Relaxed point defects in Ba2BiInS5 (Pnma)

Each is one defect in a periodic cell, named by the atoms that it adds and removes. Nearby atoms may have rearranged, and its site needn't be the most stable one. Unless it was free, the lattice is the bulk crystal's, which may come from another functional.

S in place of one Ba atom (Ba15Bi8In8S41, charge -2), loosely relaxed in r2SCAN+rVV10:
72
Lattice="0 8.9184 9.1647 0 8.9184 -9.1647 -12.3359 8.9184 0" pbc="T T T"
S -9.758 15.573 -8.363
S -0.833 8.497 -7.72
In -7.511 15.796 -7.513
S -6.935 13.905 -6.011
Ba -10.295 13.588 -5.764
S -3.549 11.185 -5.741
S -0.114 11.018 -5.15
Bi -5.994 11.217 -4.978
S -9.597 16.683 -5.019
Bi -6.093 15.71 -4.225
S -0.165 6.439 -4.009
In -10.661 18.767 -4.036
Ba -2.206 8.964 -3.512
S -8.845 11.238 -3.516
Ba -2.074 13.264 -3.536
S -8.724 20.139 -3.405
S -8.675 15.893 -3.342
S -5.52 9.311 -3.119
S -5.498 13.033 -3.067
In -11.222 11.198 -2.936
S -5.485 18.264 -2.929
S -11.619 22.061 -1.86
S -11.563 18.088 -1.771
In -5.017 11.148 -1.582
S -11.696 13.008 -1.376
S -2.698 15.491 -1.252
S -2.71 6.736 -1.112
Ba -8.426 9.012 -1.113
S -2.642 11.13 -1.086
Ba -8.411 22.335 -1.124
Ba -8.47 13.263 -1.002
Ba -8.349 18.081 -0.937
Bi -0.225 15.469 -0.461
S -6.133 15.592 -0.458
Bi -0.24 6.717 -0.416
S -6.077 6.8 -0.314
Bi -12.048 20.196 -0.132
S -6.311 11.16 0.419
S -6.309 20.178 0.529
Bi -12.035 11.084 0.629
Ba -3.911 8.906 1.13
Ba -3.995 13.419 1.131
S -9.787 15.633 1.117
Ba -3.996 17.77 1.096
S -9.753 20.202 1.063
Ba -3.99 4.628 1.155
S -9.588 11.204 1.223
S -0.651 8.669 1.463
S -0.709 13.664 1.488
S -0.718 4.854 1.571
In -7.415 15.593 1.566
In -1.078 6.805 2.986
In -1.169 15.605 3
S -6.868 17.513 2.998
S -6.464 8.59 3.072
S -6.899 13.731 3.067
Ba -10.179 17.9 3.428
S -3.596 11.177 3.491
S -3.597 15.598 3.466
S -3.456 6.699 3.59
Ba -10.198 13.37 3.733
S -0.184 11.165 4.226
Bi -6.082 11.142 4.302
Bi -6.388 15.647 4.915
S -12.162 15.765 5.013
Ba -2.336 13.263 5.712
S -8.814 15.708 5.696
Ba -2.185 9.016 5.778
S -5.571 13.092 6.18
In -4.999 11.259 7.695
S -11.67 18.225 7.73
S -2.639 11.194 8.202

S in place of one Ba atom (Ba15Bi8In8S41, charge -4), relaxed in r2SCAN+rVV10:
72
Lattice="0 8.9184 9.1647 0 8.9184 -9.1647 -12.3359 8.9184 0" pbc="T T T"
S -9.652 15.348 -8.583
S -1.063 8.614 -7.883
In -7.494 15.668 -7.587
S -6.923 13.793 -6.056
In -0.606 7.093 -6.038
S -10.464 16.941 -5.967
S -3.595 11.195 -5.691
Ba -10.169 13.764 -5.556
S -0.182 11.186 -5.127
Bi -6.024 11.227 -4.866
In -10.746 18.619 -4.264
Bi -6.387 15.614 -4.14
S -0.178 6.458 -3.703
S -8.822 11.207 -3.475
Ba -2.075 13.289 -3.538
S -8.804 20.009 -3.545
Ba -2.262 8.986 -3.444
S -8.716 15.511 -3.149
S -5.539 9.331 -2.99
S -5.452 13.052 -3.004
S -5.509 18.209 -2.994
In -11.211 11.217 -2.892
S -11.61 22.083 -1.853
S -11.623 18.194 -1.833
In -4.988 11.197 -1.486
S -11.625 13.008 -1.32
S -2.656 15.438 -1.257
Ba -8.372 22.186 -1.243
S -2.743 6.745 -1.075
Ba -8.426 8.979 -1.071
Ba -8.4 17.929 -1.109
S -2.623 11.172 -1.009
Ba -8.389 13.28 -0.963
Bi -0.234 6.746 -0.548
Bi -0.198 15.459 -0.404
S -6.001 6.739 -0.328
S -5.99 15.616 -0.322
Bi -12.011 20.226 -0.09
S -6.277 11.171 0.511
S -6.317 20.125 0.459
Bi -12.033 11.063 0.729
S -9.695 20.116 1.017
S -9.747 15.649 1.124
Ba -3.968 4.592 1.159
Ba -3.964 8.879 1.201
Ba -3.842 13.521 1.244
Ba -4.099 17.79 1.21
S -9.573 11.241 1.252
S -0.649 8.694 1.414
S -0.704 4.886 1.515
In -7.39 15.639 1.612
S -0.586 13.854 1.704
In -1.115 6.825 2.921
S -6.755 8.518 3.095
S -6.796 13.764 3.082
S -6.856 17.539 3.084
Ba -10.192 17.929 3.419
S -3.597 11.121 3.495
S -3.474 6.723 3.58
S -3.357 15.709 3.557
Ba -10.203 13.377 3.703
Bi -6.132 11.071 4.236
S -0.154 11.195 4.253
Bi -6.277 15.647 4.937
S -12.16 15.774 4.944
Ba -2.344 13.291 5.628
S -8.737 15.675 5.686
Ba -2.166 8.983 5.79
S -5.601 13.012 6.114
In -4.988 11.189 7.64
S -11.634 18.224 7.739
S -2.637 11.206 8.156

S in place of one Ba atom (Ba15Bi8In8S41, charge +1, atomic moments summing to 0.7 μB), loosely relaxed in r2SCAN+rVV10:
72
Lattice="0 8.9184 9.1647 0 8.9184 -9.1647 -12.3359 8.9184 0" pbc="T T T"
S -9.821 16.224 -7.863
S -0.883 8.495 -7.736
S -10.171 17.87 -6.656
S -6.973 13.816 -6.179
S -3.518 11.139 -5.774
Ba -10.182 13.558 -5.574
Bi -5.955 11.151 -5.025
S -0.198 11.209 -5.046
Bi -6.371 15.628 -4.222
S -12.282 15.507 -4.025
S -8.807 11.197 -3.612
Ba -2.173 13.281 -3.495
Ba -2.167 8.983 -3.441
S -8.776 15.624 -3.407
S -8.692 20.145 -3.439
In -11.074 19.848 -3.198
S -5.482 9.301 -3.128
S -5.464 13.019 -3.134
In -11.16 11.153 -2.964
S -5.409 18.174 -2.978
S -11.599 21.886 -1.652
In -5.022 11.161 -1.583
S -11.636 18.155 -1.53
Ba -8.283 9.025 -1.344
S -11.468 12.9 -1.271
Ba -8.239 13.405 -1.269
S -2.683 15.532 -1.177
S -2.698 6.676 -1.094
Ba -8.372 17.885 -1.145
Ba -8.32 22.169 -1.125
S -2.668 11.148 -1.011
S -6.154 6.737 -0.462
Bi -0.24 6.656 -0.374
Bi -0.272 15.495 -0.438
S -6.003 15.584 -0.406
Bi -12.079 20.108 0.276
Bi -0.045 2.106 0.398
S -6.413 11.163 0.372
S -6.295 20.057 0.493
Ba -3.975 4.563 1.147
S -9.726 15.527 1.071
Ba -3.925 8.891 1.155
Ba -3.962 13.411 1.155
Ba -4.069 17.712 1.17
S -9.68 20.163 1.153
S -0.669 4.779 1.545
S -0.645 8.556 1.515
S -9.783 10.619 1.463
S -0.62 13.739 1.548
In -7.297 6.883 1.608
In -7.363 15.553 1.56
In -1.15 6.683 3.019
S -6.66 8.643 3.097
S -6.863 13.681 3.08
In -1.123 15.619 3.079
S -6.865 17.44 3.058
Ba -10.155 17.832 3.393
S -3.518 6.683 3.535
S -3.523 11.164 3.461
S -3.531 15.58 3.549
Ba -10.159 13.471 3.624
S -0.156 11.194 4.23
Bi -5.955 11.148 4.307
Bi -6.365 15.579 4.932
S -12.176 15.664 5.02
Ba -2.18 8.976 5.682
Ba -2.242 13.316 5.698
S -8.811 15.605 5.733
S -5.445 13.029 6.226
In -4.969 11.122 7.691
S -11.642 18.176 7.697
S -2.533 11.145 8.174

S in place of one Ba atom (Ba15Bi8In8S41, charge +3, atomic moments summing to 0.7 μB), loosely relaxed in r2SCAN+rVV10:
72
Lattice="0 8.9184 9.1647 0 8.9184 -9.1647 -12.3359 8.9184 0" pbc="T T T"
S -9.731 15.562 -8.327
S -0.744 8.493 -7.77
In -7.439 15.729 -7.631
S -10.699 18.514 -6.172
In -0.825 6.743 -6.08
S -6.823 13.838 -6.128
Ba -10.091 13.378 -5.96
S -3.371 11.172 -5.622
S -12.191 19.649 -5.282
Bi -5.867 11.16 -4.962
Bi -5.954 15.7 -4.468
S -11.964 15.481 -3.879
S -9.877 15.602 -3.67
S -8.754 11.165 -3.634
S -8.695 20.177 -3.437
Ba -2.31 8.959 -3.272
Ba -2.32 13.369 -3.304
In -11.107 11.197 -3.081
S -5.534 13.073 -3.087
In -11.011 19.839 -3.057
S -5.52 9.339 -3.019
S -5.445 18.192 -3.011
S -11.818 21.79 -1.738
In -5.189 11.238 -1.474
S -11.787 18.119 -1.539
S -11.565 12.946 -1.395
Ba -8.352 13.511 -1.416
Ba -8.366 8.945 -1.224
S -2.623 6.603 -1.117
S -2.676 15.618 -1.109
Ba -8.399 17.913 -1.115
Ba -8.325 22.294 -1.119
S -2.82 11.194 -0.904
Bi -0.188 15.529 -0.451
S -6.088 15.664 -0.53
S -6.007 6.753 -0.407
Bi -0.22 6.617 -0.273
Bi -0.058 2.16 0.245
Bi -12.2 20.051 0.29
S -6.654 11.307 0.406
S -6.286 20.044 0.522
S -9.727 20.015 0.971
Ba -3.996 4.552 1.123
Ba -4.007 8.871 1.121
S -9.699 15.543 1.102
Ba -3.93 13.471 1.22
Ba -3.981 17.738 1.206
S -0.606 13.746 1.526
In -7.31 15.573 1.521
S -0.712 4.736 1.642
S -0.735 8.52 1.589
S -9.843 10.738 1.595
S -6.742 8.612 3.043
S -6.724 17.444 3.041
In -1.04 6.648 3.109
S -6.705 13.766 3.078
S -3.517 11.128 3.442
Ba -10.062 17.819 3.41
S -3.543 6.69 3.627
Ba -9.965 13.502 3.613
S -3.179 15.61 3.752
S -0.13 11.161 4.135
Bi -5.94 11.154 4.264
Bi -6.276 15.635 4.967
S -12.155 15.578 5.124
Ba -2.138 9.015 5.722
Ba -2.181 13.227 5.716
S -8.737 15.637 5.656
S -5.396 13.015 6.181
S -11.641 18.226 7.616
In -5.024 11.129 7.679
S -2.582 11.109 8.22

S in place of one Ba atom (Ba15Bi8In8S41, charge -1, atomic moments summing to 0.7 μB), loosely relaxed in r2SCAN+rVV10:
72
Lattice="0 8.9184 9.1647 0 8.9184 -9.1647 -12.3359 8.9184 0" pbc="T T T"
S -9.757 15.548 -8.33
S -0.837 8.523 -7.801
In -7.475 15.714 -7.576
S -6.935 13.867 -6.019
Ba -10.257 13.455 -5.866
S -3.545 11.178 -5.748
S -0.128 11.01 -5.151
Bi -5.987 11.202 -4.972
S -9.764 16.576 -4.772
Bi -6.082 15.695 -4.277
S -12.292 15.474 -4.117
In -10.71 18.887 -3.905
Ba -2.225 9.002 -3.502
S -8.833 11.236 -3.523
Ba -2.097 13.256 -3.532
S -8.691 20.133 -3.412
S -8.678 15.873 -3.197
S -5.519 9.316 -3.099
S -5.499 13.042 -3.076
S -5.484 18.242 -2.958
In -11.207 11.22 -2.95
S -11.632 22.025 -1.867
S -11.573 18.089 -1.706
In -5.024 11.17 -1.575
S -11.695 13.047 -1.406
S -2.703 15.484 -1.261
S -2.661 6.73 -1.174
Ba -8.419 22.331 -1.156
Ba -8.431 9.014 -1.094
S -2.65 11.137 -1.068
Ba -8.46 13.26 -0.992
Ba -8.327 18.097 -0.885
Bi -0.223 15.461 -0.522
S -6.13 15.592 -0.454
S -6.039 6.78 -0.351
Bi -0.233 6.718 -0.349
Bi -12.076 20.199 -0.101
S -6.314 11.166 0.43
S -6.291 20.191 0.507
Bi -12.041 11.097 0.589
Ba -3.978 4.605 1.125
Ba -3.979 8.908 1.14
Ba -3.984 13.427 1.138
S -9.792 15.627 1.15
Ba -4.003 17.771 1.098
S -9.754 20.179 1.058
S -9.605 11.21 1.208
S -0.711 8.678 1.495
S -0.697 13.684 1.465
S -0.748 4.858 1.609
In -7.414 15.583 1.567
In -1.113 15.655 2.93
In -1.125 6.817 3.012
S -6.851 17.508 2.993
S -6.729 8.584 3.1
S -6.867 13.736 3.072
S -3.564 11.161 3.481
S -3.498 15.598 3.538
Ba -10.179 17.877 3.451
S -3.542 6.716 3.575
Ba -10.195 13.373 3.702
S -0.171 11.184 4.21
Bi -6.039 11.153 4.281
Bi -6.383 15.656 4.921
S -12.199 15.752 5.028
Ba -2.258 13.299 5.697
S -8.814 15.707 5.688
Ba -2.187 9.035 5.785
S -5.525 13.083 6.14
In -4.995 11.242 7.661
S -11.662 18.244 7.706
S -2.634 11.205 8.17

S in place of one Ba atom (Ba15Bi8In8S41, charge -3, atomic moments summing to 0.7 μB), loosely relaxed in r2SCAN+rVV10:
72
Lattice="0 8.9184 9.1647 0 8.9184 -9.1647 -12.3359 8.9184 0" pbc="T T T"
S -9.654 15.468 -8.463
S -1.017 8.608 -7.886
In -7.419 15.667 -7.591
In -0.879 6.952 -6.122
S -6.897 13.785 -6.065
S -3.575 11.181 -5.707
S -10.667 16.807 -5.672
Ba -10.147 13.645 -5.643
S -0.195 11.199 -5.159
Bi -6.002 11.217 -4.887
In -10.77 18.761 -4.164
Bi -6.381 15.612 -4.135
S -0.032 6.52 -3.833
S -8.81 11.198 -3.491
Ba -2.08 13.302 -3.544
S -8.767 20.044 -3.529
Ba -2.24 9.025 -3.448
S -8.705 15.5 -3.146
S -5.51 9.321 -3.009
S -5.437 13.041 -3.015
S -5.504 18.211 -2.989
In -11.193 11.215 -2.914
S -11.616 18.18 -1.808
S -11.607 22.09 -1.842
In -4.994 11.184 -1.494
S -11.65 13.025 -1.366
S -2.65 15.442 -1.262
Ba -8.395 22.225 -1.193
S -2.678 6.743 -1.133
Ba -8.415 9.001 -1.06
Ba -8.381 17.935 -1.103
S -2.623 11.169 -1.014
Ba -8.398 13.27 -0.965
Bi -0.198 6.753 -0.48
Bi -0.195 15.475 -0.452
S -5.974 6.738 -0.355
S -5.977 15.602 -0.319
Bi -12.02 20.229 -0.093
S -6.279 11.167 0.51
S -6.316 20.122 0.475
Bi -12.051 11.087 0.656
S -9.705 20.143 1.026
Ba -3.952 4.581 1.143
S -9.738 15.646 1.128
Ba -3.967 8.893 1.193
Ba -3.877 13.481 1.212
Ba -4.084 17.797 1.176
S -9.605 11.174 1.268
S -0.656 8.694 1.426
S -0.693 4.899 1.518
S -0.596 13.794 1.618
In -7.378 15.63 1.612
In -1.119 6.829 2.945
S -6.803 8.533 3.116
S -6.817 13.761 3.098
S -6.851 17.526 3.089
Ba -10.183 17.919 3.42
S -3.572 11.14 3.508
S -3.482 6.73 3.558
S -3.392 15.675 3.571
Ba -10.2 13.389 3.702
Bi -6.092 11.088 4.239
S -0.145 11.204 4.236
Bi -6.33 15.644 4.97
S -12.158 15.784 4.959
Ba -2.284 13.309 5.657
S -8.769 15.684 5.718
Ba -2.178 8.992 5.782
S -5.58 13.018 6.119
In -4.999 11.195 7.649
S -11.639 18.234 7.723
S -2.637 11.217 8.138

S in place of one In atom (Ba16Bi8In7S41, charge +3), loosely relaxed in r2SCAN+rVV10:
72
Lattice="0 8.9184 9.1647 0 8.9184 -9.1647 -12.3359 8.9184 0" pbc="T T T"
S -9.674 15.56 -8.156
S -0.624 8.524 -7.648
In -7.292 15.625 -7.61
S -6.813 13.736 -6.112
S -3.366 11.149 -5.675
Ba -10.057 13.457 -5.687
Ba -10.133 17.659 -5.744
Bi -5.87 11.148 -4.951
S -0.009 11.143 -4.483
S -12.2 15.582 -4.166
Bi -6.392 15.615 -4.206
S -8.78 11.148 -3.583
Ba -2.345 8.88 -3.432
Ba -2.341 13.416 -3.435
S -8.823 15.628 -3.416
S -9.25 20.065 -3.415
S -5.514 9.278 -3.037
S -5.512 13.02 -3.039
S -5.604 18.227 -3.042
S -11.193 20.064 -2.851
S -11.564 18.419 -1.758
S -11.566 21.714 -1.76
S -11.642 13.004 -1.609
In -4.995 11.149 -1.527
S -2.642 6.603 -1.13
Ba -8.351 8.995 -1.127
S -2.603 11.149 -1.068
Ba -8.351 13.302 -1.126
S -2.643 15.689 -1.131
Ba -8.269 17.841 -1.042
Ba -8.271 22.289 -1.04
Bi -0.205 6.558 -0.442
S -5.986 6.702 -0.442
S -5.985 15.594 -0.44
Bi -0.206 15.732 -0.444
Bi -12.127 11.148 0.271
S -6.325 11.149 0.455
S -6.315 20.065 0.482
Bi -12.15 20.071 0.647
S -9.673 15.653 1.008
Ba -3.96 4.517 1.141
Ba -3.987 8.866 1.099
Ba -3.986 13.432 1.1
Ba -3.959 17.78 1.142
S -9.691 20.068 1.141
S -9.763 11.15 1.23
S -0.638 8.581 1.371
S -0.639 13.716 1.376
S -0.623 4.85 1.521
In -7.292 15.59 1.556
In -1.151 6.78 3
In -1.157 15.521 3.002
S -6.887 8.575 3.072
S -6.886 13.721 3.074
S -6.812 17.477 3.054
Ba -10.134 13.556 3.424
S -3.521 6.745 3.5
S -3.558 11.15 3.461
S -3.526 15.552 3.501
Ba -10.054 17.757 3.473
S -0.163 11.147 4.01
Bi -5.973 11.15 4.183
S -12.198 15.638 5
Bi -6.392 15.599 4.96
Ba -2.264 9.008 5.699
Ba -2.262 13.29 5.696
S -8.822 15.585 5.749
In -11.166 20.061 6.005
S -5.605 12.99 6.124
In -5.018 11.149 7.639
S -11.642 18.208 7.56
S -2.645 11.15 8.113

S in place of one In atom (Ba16Bi8In7S41, charge +1), loosely relaxed in r2SCAN+rVV10:
72
Lattice="0 8.9184 9.1647 0 8.9184 -9.1647 -12.3359 8.9184 0" pbc="T T T"
S -9.68 15.58 -8.163
S -0.635 8.528 -7.648
In -7.307 15.613 -7.599
S -6.843 13.722 -6.104
Ba -10.148 13.381 -5.805
S -3.397 11.13 -5.657
Ba -10.16 17.687 -5.714
Bi -5.875 11.138 -4.928
S -12.245 20.231 -4.707
S -12.191 15.51 -4.24
Bi -6.411 15.597 -4.2
S -8.786 11.16 -3.567
S -9.043 20.289 -3.647
S -8.851 15.593 -3.455
Ba -2.177 8.884 -3.395
Ba -2.288 13.364 -3.431
In -11.166 11.21 -3.051
S -5.607 18.236 -3.053
S -11.037 20.211 -3.076
S -5.474 9.259 -3.038
S -5.498 13.021 -3.02
S -11.527 21.794 -1.837
S -11.728 17.894 -1.606
In -5.015 11.128 -1.525
S -11.647 13.069 -1.519
S -2.631 6.687 -1.09
Ba -8.368 8.993 -1.124
Ba -8.37 13.319 -1.119
S -2.655 15.672 -1.131
Ba -8.424 17.864 -1.133
Ba -8.282 22.276 -1.067
S -2.632 11.153 -1.048
S -6.016 15.632 -0.467
S -5.991 6.699 -0.423
Bi -0.206 15.685 -0.44
Bi -0.19 6.749 -0.287
Bi -12.128 19.786 0.193
Bi -12.121 11.198 0.338
S -6.33 11.14 0.461
S -6.31 20.072 0.478
S -9.684 15.671 1.016
S -9.719 19.973 1.024
Ba -3.982 8.85 1.145
Ba -3.967 13.436 1.094
Ba -3.956 17.786 1.147
Ba -3.933 4.511 1.165
S -9.722 11.165 1.209
S -0.629 13.664 1.335
In -7.303 15.643 1.537
S -0.712 8.586 1.64
S -0.718 4.7 1.74
In -1.158 15.467 2.927
S -6.864 13.754 3.035
In -1.19 6.652 3.103
S -6.893 8.57 3.08
S -6.824 17.502 3.061
Ba -10.154 13.597 3.409
S -3.543 11.17 3.464
S -3.517 15.562 3.503
Ba -10.131 17.808 3.481
S -3.572 6.722 3.575
S -0.165 11.188 4.139
Bi -5.958 11.173 4.188
Bi -6.376 15.613 4.937
S -12.206 15.674 5.089
Ba -2.224 9.023 5.7
S -8.805 15.615 5.736
Ba -2.208 13.332 5.753
S -5.563 13.011 6.126
In -5.018 11.146 7.639
S -11.64 18.239 7.62
S -2.645 11.146 8.128

S in place of one In atom (Ba16Bi8In7S41, charge +2, atomic moments summing to 0.7 μB), loosely relaxed in r2SCAN+rVV10:
72
Lattice="0 8.9184 9.1647 0 8.9184 -9.1647 -12.3359 8.9184 0" pbc="T T T"
S -9.661 15.564 -8.182
S -0.629 8.519 -7.65
In -7.288 15.613 -7.608
S -6.827 13.725 -6.106
Ba -10.123 13.394 -5.787
S -3.388 11.151 -5.669
Ba -10.145 17.649 -5.747
Bi -5.877 11.148 -4.935
S -12.307 20.19 -4.671
S -12.199 15.528 -4.23
Bi -6.408 15.597 -4.196
S -8.785 11.166 -3.566
S -9.152 20.155 -3.559
Ba -2.235 8.88 -3.434
Ba -2.34 13.387 -3.401
S -8.846 15.595 -3.449
In -11.167 11.225 -3.065
S -5.48 9.259 -3.05
S -5.515 13.012 -3.015
S -5.61 18.237 -3.047
S -11.133 20.173 -3.037
S -11.541 21.765 -1.831
S -11.645 17.991 -1.643
In -5.006 11.117 -1.526
S -11.647 13.078 -1.516
S -2.625 6.685 -1.082
Ba -8.36 8.991 -1.128
S -2.618 11.136 -1.059
Ba -8.364 13.312 -1.114
S -2.655 15.683 -1.12
Ba -8.356 17.841 -1.1
Ba -8.265 22.28 -1.061
S -6.009 15.613 -0.459
S -5.968 6.7 -0.432
Bi -0.208 15.701 -0.44
Bi -0.196 6.756 -0.326
Bi -12.119 11.179 0.327
Bi -12.12 19.85 0.288
S -6.325 11.131 0.458
S -6.316 20.078 0.481
S -9.695 15.668 1.025
Ba -3.977 13.429 1.094
Ba -3.965 17.786 1.143
S -9.71 19.981 1.051
Ba -3.944 4.515 1.156
Ba -3.989 8.863 1.152
S -9.73 11.155 1.222
S -0.62 13.666 1.327
In -7.307 15.63 1.539
S -0.638 4.829 1.611
S -0.684 8.604 1.583
In -1.16 15.462 2.934
S -6.872 13.742 3.037
In -1.178 6.697 3.103
S -6.883 8.564 3.079
S -6.829 17.499 3.053
Ba -10.127 13.585 3.414
S -3.551 11.169 3.475
S -3.521 15.556 3.493
Ba -10.105 17.803 3.508
S -3.553 6.723 3.561
S -0.17 11.187 4.127
Bi -5.967 11.165 4.188
Bi -6.376 15.61 4.932
S -12.202 15.644 5.085
Ba -2.232 9.032 5.718
Ba -2.223 13.327 5.741
S -8.804 15.6 5.735
S -5.584 13.005 6.122
In -5.022 11.152 7.641
S -11.641 18.249 7.608
S -2.649 11.159 8.132

Ba in place of one S atom (Ba17Bi8In8S39, charge +2), relaxed in r2SCAN+rVV10:
72
Lattice="0 8.9184 9.1647 0 8.9184 -9.1647 -12.3359 8.9184 0" pbc="T T T"
S -9.808 15.592 -7.964
In -7.441 15.649 -7.55
S -0.691 8.777 -7.463
In -1.157 6.861 -6.032
S -6.919 13.788 -6.025
S -3.579 11.206 -5.692
Ba -10.15 17.911 -5.689
Ba -10.173 13.55 -5.478
Bi -6.022 11.165 -4.932
S -0.194 11.237 -4.892
Bi -6.291 15.679 -4.218
S -12.274 15.85 -3.919
Ba -2.442 9.116 -3.568
S -8.811 11.14 -3.568
Ba -2.196 13.467 -3.505
S -8.73 15.713 -3.293
S -9.011 19.829 -3.303
S -5.532 13.064 -3.085
S -5.276 18.292 -3.051
S -5.584 9.312 -3.012
In -11.438 20.07 -2.765
In -5.031 11.231 -1.556
S -11.538 12.988 -1.649
S -11.62 22.322 -1.604
Ba -10.797 17.061 -1.359
S -3.078 6.339 -1.273
Ba -8.371 8.983 -1.132
S -2.647 11.208 -1.122
Ba -8.296 13.241 -1.106
S -2.596 15.647 -1.095
Ba -7.569 18.018 -1.088
Ba -8.399 22.227 -1.137
Bi -0.776 6.044 -0.46
S -6.162 6.716 -0.387
S -5.901 15.497 -0.387
Bi -0.204 15.627 -0.18
Bi -12.168 20.218 0.072
Bi -12.048 11.099 0.339
S -6.131 20.21 0.428
S -6.31 11.171 0.451
S -9.722 19.662 0.696
S -0.749 8.5 1.007
S -9.727 15.45 1.024
Ba -4.062 8.896 1.066
Ba -3.895 13.463 1.134
Ba -3.865 17.839 1.128
S -9.651 11.166 1.188
Ba -4.141 4.603 1.298
In -7.337 15.542 1.529
S -0.937 4.637 1.677
S -0.652 13.807 1.794
In -1.143 6.886 2.83
S -6.842 17.496 2.934
S -6.868 8.602 3.098
S -6.862 13.721 3.08
Ba -10.075 17.802 3.324
S -3.556 11.143 3.372
S -3.508 6.865 3.519
S -3.549 15.68 3.55
Ba -10.144 13.416 3.617
S -0.102 11.083 4.065
Bi -5.965 11.182 4.2
S -12.151 15.749 4.797
Bi -6.403 15.655 4.911
Ba -2.256 13.23 5.443
Ba -2.103 8.978 5.728
S -8.824 15.63 5.708
S -5.537 13.073 6.052
In -11.188 19.914 6.088
In -4.786 11.349 7.589
S -11.602 18.1 7.664
S -2.447 11.236 8.039

Ba in place of one S atom (Ba17Bi8In8S39, charge +4), loosely relaxed in r2SCAN+rVV10:
72
Lattice="0 8.9184 9.1647 0 8.9184 -9.1647 -12.3359 8.9184 0" pbc="T T T"
S -9.714 15.605 -8.149
In -7.346 15.642 -7.639
S -0.709 8.372 -7.522
S -6.83 13.783 -6.114
Ba -10.163 13.247 -5.824
S -3.358 11.146 -5.705
S -11.614 20.068 -5.745
Ba -10.412 17.159 -5.473
Bi -5.861 11.147 -5.092
Bi -6.38 15.606 -4.23
S -12.299 15.247 -4.134
S -8.784 11.147 -3.585
Ba -2.315 8.827 -3.474
Ba -2.311 13.462 -3.476
S -8.581 20.068 -3.514
S -8.816 15.556 -3.436
In -10.995 20.072 -3.356
S -5.518 9.255 -3.158
S -5.513 13.035 -3.155
S -5.363 18.177 -2.892
In -11.107 11.149 -2.821
S -11.713 18.156 -2.005
S -11.712 21.981 -1.998
In -5.081 11.142 -1.681
Ba -8.279 8.852 -1.366
Ba -8.274 13.439 -1.363
In -5.092 20.067 -1.353
S -2.66 6.656 -1.121
S -11.491 9.392 -1.104
S -2.751 11.144 -1.092
S -11.482 12.9 -1.095
S -2.658 15.635 -1.121
Ba -8.405 17.878 -1.14
Ba -8.402 22.257 -1.136
S -6.013 6.715 -0.452
S -6.011 15.581 -0.455
Bi -0.22 6.71 -0.377
Bi -0.219 15.582 -0.374
Bi -12.188 20.066 -0.068
S -6.507 11.143 0.272
Bi -0.334 2.227 0.514
S -6.341 20.065 0.637
S -9.809 20.068 0.884
S -9.716 15.624 1.005
Ba -3.99 8.891 1.069
Ba -3.99 13.403 1.063
Ba -3.989 4.634 1.196
Ba -3.99 17.66 1.197
S -0.675 8.732 1.379
S -0.673 13.56 1.381
In -7.348 15.573 1.519
S -0.708 5 1.637
Ba -8.532 11.14 2.473
In -1.266 6.985 3
In -1.268 15.304 3.004
S -6.832 17.426 3.05
S -6.926 8.614 3.068
S -6.936 13.679 3.06
Ba -10.162 17.969 3.337
S -3.371 11.148 3.437
S -3.611 6.844 3.558
S -3.615 15.444 3.554
Ba -10.402 14.056 3.672
Bi -5.664 11.147 4.436
S -0.122 11.149 4.38
Bi -6.386 15.6 4.932
S -12.292 15.964 5.023
S -8.819 15.652 5.729
Ba -2.196 9.05 5.807
Ba -2.201 13.241 5.803
S -5.366 13.038 6.272
S -2.601 11.149 8.282

Ba in place of one S atom (Ba17Bi8In8S39, charge +3, atomic moments summing to 0.6 μB), relaxed in r2SCAN+rVV10:
72
Lattice="0 8.9184 9.1647 0 8.9184 -9.1647 -12.3359 8.9184 0" pbc="T T T"
S -9.719 15.633 -8.146
In -7.344 15.635 -7.646
S -0.665 8.428 -7.543
S -6.837 13.773 -6.128
Ba -10.159 13.276 -5.837
S -3.383 11.146 -5.664
Ba -10.421 17.211 -5.452
S -11.792 20.067 -5.533
Bi -5.882 11.146 -5.071
Bi -6.383 15.609 -4.239
S -12.309 15.297 -4.125
S -8.785 11.148 -3.615
Ba -2.296 8.861 -3.453
Ba -2.294 13.433 -3.457
S -8.616 20.066 -3.509
S -8.818 15.567 -3.439
In -11.025 20.068 -3.239
S -5.531 9.257 -3.134
S -5.529 13.038 -3.137
In -11.141 11.149 -2.964
S -5.406 18.169 -2.927
S -11.707 18.153 -1.879
S -11.708 21.981 -1.876
In -5.099 11.148 -1.657
Ba -8.331 8.861 -1.357
S -11.559 12.984 -1.366
Ba -8.331 13.432 -1.357
In -4.983 20.066 -1.389
S -2.665 6.672 -1.112
S -2.764 11.148 -1.064
S -2.664 15.621 -1.112
Ba -8.362 17.891 -1.13
Ba -8.36 22.239 -1.129
S -6.015 6.718 -0.457
S -6.015 15.574 -0.458
Bi -0.222 6.7 -0.366
Bi -0.221 15.594 -0.366
Bi -12.189 20.066 0.039
S -6.536 11.147 0.292
Bi -12.108 11.149 0.487
S -6.333 20.065 0.565
S -9.786 20.066 0.92
S -9.719 15.58 1.017
Ba -3.999 8.874 1.09
Ba -3.999 13.421 1.089
Ba -3.936 4.562 1.171
Ba -3.937 17.731 1.172
S -0.684 8.695 1.415
S -0.685 13.598 1.414
In -7.345 15.573 1.518
S -0.666 4.947 1.619
Ba -8.602 11.145 2.473
In -1.256 6.914 3.002
In -1.257 15.38 3.003
S -6.837 17.433 3.037
S -6.952 8.613 3.057
S -6.954 13.678 3.059
Ba -10.157 17.936 3.327
S -3.4 11.147 3.443
S -3.606 6.79 3.544
S -3.607 15.502 3.546
Ba -10.421 14.003 3.71
S -0.139 11.147 4.231
Bi -5.708 11.147 4.423
Bi -6.384 15.599 4.929
S -12.306 15.916 5.037
S -8.819 15.641 5.729
Ba -2.195 9.059 5.828
Ba -2.195 13.233 5.827
S -5.404 13.045 6.237
S -11.556 18.231 7.799
S -2.595 11.147 8.281
